Relaxed structures: Ba2TlPCl2

Films of Ba2TlPCl2 with (11-20) faces were cut to different thicknesses. Each has the bulk's composition, and bare surfaces. Indices refer to the conventional cell of the ordered crystal (P-6m2). The in-plane lattice was held at the bulk's, and all atoms relaxed.

Ba2TlPCl2 (P-6m2), relaxed in PBEsol (Quantum ESPRESSO):
{"group": "P-6m2", "cell": {"a": 4.44, "c": 11.766}, "sites": [["Ba", "2h", "1/3", "2/3", 0.1528], ["Cl", "2i", "2/3", "1/3", 0.3347], ["P", "1a", 0, 0, 0], ["Tl", "1d", "1/3", "2/3", 0.5]]}

The (11-20) surface of Ba2TlPCl2 (P-6m2), 4.4 Å film, relaxed in r2SCAN (VASP):
12
Lattice="11.9351 0 0 0 7.7905 0 0 0 15.2151" pbc="T T F"
Tl 5.968 1.374 6.393
P 0 3.514 6.698
Ba 1.947 1.227 6.904
Ba 9.988 1.227 6.904
Cl 4.177 6.717 6.853
Cl 7.758 6.717 6.853
Ba 1.947 5.122 8.311
Ba 9.988 5.122 8.311
Cl 4.177 2.821 8.362
Cl 7.758 2.821 8.362
P 0 7.409 8.517
Tl 5.968 5.27 8.822

The (11-20) surface of Ba2TlPCl2 (P-6m2), 4.4 Å film, relaxed in PBEsol (Quantum ESPRESSO):
12
Lattice="11.7671 0 0 0 7.6908 0 0 0 15.2151" pbc="T T F"
Tl 5.884 1.326 6.443
P 0 3.498 6.763
Cl 4.108 6.602 6.835
Cl 7.659 6.602 6.835
Ba 1.948 1.24 6.852
Ba 9.82 1.24 6.852
Cl 4.108 2.757 8.38
Cl 7.659 2.757 8.38
Ba 1.948 5.086 8.363
Ba 9.82 5.086 8.363
P 0 7.343 8.452
Tl 5.884 5.171 8.772

The (11-20) surface of Ba2TlPCl2 (P-6m2), 6.6 Å film, relaxed in r2SCAN (VASP):
18
Lattice="11.9351 0 0 0 7.7905 0 0 0 17.4303" pbc="T T F"
Tl 5.968 1.014 6.453
P 0 3.661 6.518
Ba 1.903 1.382 6.615
Ba 10.032 1.382 6.615
Cl 4.042 6.732 6.789
Cl 7.894 6.732 6.789
P 0 0.002 8.715
Cl 3.933 2.508 8.715
Cl 8.002 2.508 8.715
Ba 1.794 5.147 8.715
Ba 10.141 5.147 8.715
Tl 5.968 5.21 8.715
Cl 4.042 6.732 10.641
Cl 7.894 6.732 10.641
Ba 1.903 1.382 10.816
Ba 10.032 1.382 10.816
P 0 3.661 10.913
Tl 5.968 1.014 10.977

The (11-20) surface of Ba2TlPCl2 (P-6m2), 6.6 Å film, relaxed in PBEsol (Quantum ESPRESSO):
18
Lattice="11.7671 0 0 0 7.6908 0 0 0 17.4303" pbc="T T F"
Tl 5.884 0.996 6.514
P 0 3.627 6.548
Ba 1.903 1.37 6.63
Ba 9.865 1.37 6.63
Cl 3.975 6.617 6.804
Cl 7.792 6.617 6.804
P 0 0.025 8.715
Cl 3.884 2.475 8.715
Cl 7.884 2.475 8.715
Ba 1.783 5.102 8.715
Tl 5.884 5.149 8.715
Ba 9.984 5.102 8.715
Cl 3.975 6.617 10.627
Cl 7.792 6.617 10.627
Ba 1.903 1.37 10.8
Ba 9.865 1.37 10.8
Tl 5.884 0.996 10.916
P 0 3.627 10.882

The (11-20) surface of Ba2TlPCl2 (P-6m2), 8.9 Å film, relaxed in r2SCAN (VASP):
24
Lattice="11.9351 0 0 0 7.7905 0 0 0 19.6454" pbc="T T F"
P 0 3.645 6.508
Tl 5.968 1.169 6.576
Ba 1.908 1.338 6.643
Ba 10.027 1.338 6.643
Cl 4.101 6.766 7.014
Cl 7.834 6.766 7.014
Ba 1.794 5.133 8.577
Ba 10.141 5.133 8.577
P 0 7.752 8.59
Cl 3.924 2.567 8.652
Cl 8.011 2.567 8.652
Tl 5.968 5.166 8.84
Tl 5.968 1.27 10.805
Cl 3.924 6.462 10.994
Cl 8.011 6.462 10.994
Ba 1.794 1.238 11.068
Ba 10.141 1.238 11.068
P 0 3.857 11.056
Cl 4.101 2.871 12.631
Cl 7.834 2.871 12.631
Ba 1.908 5.233 13.002
Ba 10.027 5.233 13.002
Tl 5.968 5.064 13.069
P 0 7.54 13.138

The (11-20) surface of Ba2TlPCl2 (P-6m2), 8.9 Å film, relaxed in PBEsol (Quantum ESPRESSO):
24
Lattice="11.7671 0 0 0 7.6908 0 0 0 19.6454" pbc="T T F"
Tl 5.884 1.158 6.64
P 0 3.606 6.57
Ba 1.908 1.325 6.668
Ba 9.859 1.325 6.668
Cl 4.036 6.654 7.023
Cl 7.731 6.654 7.023
Ba 1.786 5.081 8.611
Ba 9.981 5.081 8.611
P 0 7.663 8.593
Cl 3.877 2.531 8.666
Cl 7.89 2.531 8.666
Tl 5.884 5.102 8.829
Tl 5.884 1.257 10.816
Ba 1.786 1.235 11.034
Ba 9.981 1.235 11.034
Cl 3.877 6.376 10.98
Cl 7.89 6.376 10.98
P 0 3.817 11.052
Cl 4.036 2.808 12.623
Cl 7.731 2.808 12.623
Tl 5.884 5.004 13.005
Ba 1.908 5.17 12.977
Ba 9.859 5.17 12.977
P 0 7.451 13.075
